Relaxed point defects in GeSi3 (P-4m2)

Each is one defect in a periodic cell, named by the atoms that it adds and removes. Nearby atoms may have rearranged, and its site needn't be the most stable one. Unless it was free, the lattice is the bulk crystal's, which may come from another functional.

One interstitial Cd atom (CdGe16Si48), relaxed in r2SCAN with the lattice free:
65
Lattice="-7.7954 -7.7954 0 -7.7954 7.7954 0 23.3862 0 -11.0702" pbc="T T T"
Si 11.691 1.799 -9.752
Si 11.691 5.979 -9.752
Si 11.691 -5.829 -9.654
Si 7.814 -1.952 -9.669
Si 11.691 -1.984 -9.654
Si 15.568 -1.952 -9.669
Si 7.773 1.935 -9.669
Si 15.61 1.935 -9.669
Si 9.747 -5.85 -8.303
Si 9.747 -1.962 -8.303
Si 13.635 -1.962 -8.303
Si 5.89 -1.912 -8.303
Si 5.84 1.945 -8.303
Si 9.697 1.895 -8.303
Si 13.685 1.895 -8.303
Cd 11.691 3.889 -8.303
Si 9.697 5.883 -8.303
Si 9.769 -3.906 -6.953
Si 5.818 3.889 -6.953
Si 5.986 -3.906 -6.855
Si 1.941 0.012 -6.938
Si 5.85 0.012 -6.938
Si 9.737 -0.03 -6.938
Si 13.646 -0.03 -6.938
Si 9.601 3.889 -6.855
Ge -0.121 -3.906 -5.45
Ge -0.002 -0.009 -5.532
Ge 3.896 -0.013 -5.536
Ge 7.794 -0.009 -5.532
Ge 11.691 -0.004 -5.536
Ge 0.118 3.889 -5.45
Ge 3.896 3.889 -5.529
Ge 3.896 -3.906 -5.447
Si -0.019 -5.876 -4.104
Si -3.9 -1.953 -4.127
Si -0.019 -1.936 -4.104
Si 3.896 -1.936 -4.09
Si -3.9 1.919 -4.09
Si 0.016 1.919 -4.104
Si 3.896 1.936 -4.127
Si 0.016 5.859 -4.104
Si -1.959 -5.87 -2.768
Si 1.932 -1.965 -2.769
Si -5.841 -1.943 -2.768
Si -1.959 -1.943 -2.768
Si -5.863 1.948 -2.769
Si -1.936 1.948 -2.769
Si 1.955 1.925 -2.768
Si -1.936 5.83 -2.769
Si -5.87 -3.906 -1.446
Si -1.929 -3.906 -1.446
Si -9.725 -0.026 -1.432
Si -5.87 0.009 -1.432
Si -1.93 0.009 -1.432
Si 1.926 -0.026 -1.432
Si -5.853 3.889 -1.409
Si -1.946 3.889 -1.409
Ge -3.9 -3.906 -0.09
Ge -11.695 -0.128 -0.086
Ge -3.9 0.111 -0.086
Ge -7.793 -3.906 0
Ge -7.797 -0.009 -0.005
Ge -0.002 -0.009 -0.005
Ge -7.802 3.889 0
Ge -3.9 3.889 -0.007
